Cu3Ag2In (C2)

Cu3Ag2In was derived from Ag5In (R32; itself a constructed crystal) by replacing 60% of the Ag by Au in an ordered pattern, then replacing Au by Cu.

Structure relaxed by PBEsol in the program VASP. Relaxed separately: the machine-learned potential SevenNet-0, r2SCAN (VASP) and optPBE-vdW (VASP).

Computing times, on virtual CPUs of a shared Intel Xeon server
Method | k-points | One run
PBEsol (VASP) | 8×8×8 | 2.2 min on 2 CPUs
optPBE-vdW (VASP) | 8×8×8 | 2.5 min on 2 CPUs
r2SCAN (VASP) | 8×8×8 | 3.4 min on 8 CPUs
SevenNet-0 | n/a | under 1 s on 1 CPU
One run is the wall time to compute the 6-atom cell from scratch, at fixed geometry with those k-points, plus any analysis of its bands, orbitals and charges, which differs between methods.

optPBE-vdW is a nonlocal van der Waals functional whose exchange was fitted to molecular dimers. The density of states is a broadened average over interpolated bands, and can be 20% or more from the value at the Fermi level itself.

Formation energy (eV/atom): PBEsol gives 0.039, SevenNet-0 gives 0.055, r2SCAN gives 0.053, optPBE-vdW gives 0.061
Volume per atom (Å³): PBEsol gives 14.71, SevenNet-0 gives 15.65, r2SCAN gives 15.05, optPBE-vdW gives 15.87
Bulk modulus (GPa): SevenNet-0 gives 100
Density of states at E_F (states/eV per atom): PBEsol gives 0.28, r2SCAN gives 0.27, optPBE-vdW gives 0.30

It has no band gap in PBEsol. mBEEF in the program VASP has no result, as its relaxation didn't settle in 14 steps.

At 0 K, SevenNet-0 finds no imaginary vibration in a supercell of 48 atoms. Local-orbital PBEsol in the program SIESTA relaxes the crystal into a higher symmetry, or very nearly so. In PBEsol it is unstable against its elements.

{"space_group": "C2 (No. 5)", "abc_angstrom": [9.119, 4.436, 5.301], "angles": [90, 124.62, 90], "sites": [["Cu", "4c", 0.1933, 0.0499, 0.5158], ["Cu", "2a", 0, 0.6142, 0], ["Ag", "4c", 0.353, 0.6087, 0.0288], ["In", "2b", 0, 0.5686, 0.5]]}